Relaxed surfaces of Nb (Im-3m)

Miller indices refer to the conventional cell with roughly a = 3.3 Å. A slab's termination, or an adsorbate's site, needn't be the most stable one. Unless it was free, the lattice is the bulk crystal's, which may come from another functional.

A (110) slab with O added as an adsorbate (Nb24O), relaxed in r2SCAN with the first 12 atoms held:
25
Lattice="3.8132 5.3926 0 -6.6731 2.6963 0 0 0 21.7852" pbc="T T F"
Nb 0 0 6.247
Nb -3.813 2.696 6.247
Nb -0.953 2.696 6.247
Nb 1.907 2.696 6.247
Nb -1.907 5.393 6.247
Nb 0.953 5.393 6.247
Nb -1.907 1.348 8.465
Nb 0.953 1.348 8.465
Nb -2.86 4.044 8.465
Nb 0 4.044 8.465
Nb 2.86 4.044 8.465
Nb -0.953 6.741 8.465
Nb -0.011 0.008 10.834
Nb -3.815 2.707 10.795
Nb -0.959 2.7 10.836
Nb 1.893 2.704 10.818
Nb -1.905 5.384 10.779
Nb 0.944 5.401 10.827
Nb -3.821 6.721 12.937
Nb -1.911 1.35 13.028
Nb 0.864 1.432 13.117
Nb -2.901 4.008 13.097
Nb 0.004 4.063 13.106
Nb -0.92 6.782 13.083
O -4.334 3.047 14.193

A (110) slab with O added as an adsorbate (Nb24O), relaxed in r2SCAN with the first 12 atoms held:
25
Lattice="3.8132 5.3926 0 -6.6731 2.6963 0 0 0 21.7852" pbc="T T F"
Nb 0 0 6.247
Nb -3.813 2.696 6.247
Nb -0.953 2.696 6.247
Nb 1.907 2.696 6.247
Nb -1.907 5.393 6.247
Nb 0.953 5.393 6.247
Nb -1.907 1.348 8.465
Nb 0.953 1.348 8.465
Nb -2.86 4.044 8.465
Nb 0 4.044 8.465
Nb 2.86 4.044 8.465
Nb -0.953 6.741 8.465
Nb 0 0 10.783
Nb -3.808 2.686 10.839
Nb -0.955 2.692 10.837
Nb 1.907 2.696 10.76
Nb -1.905 5.397 10.837
Nb 0.948 5.403 10.839
Nb -2.844 4.02 13.02
Nb -0.016 4.069 13.02
Nb -1.922 1.338 13.104
Nb -5.728 4.031 13.05
Nb 2.868 4.058 13.05
Nb -0.937 6.75 13.104
O 0 0 14.203
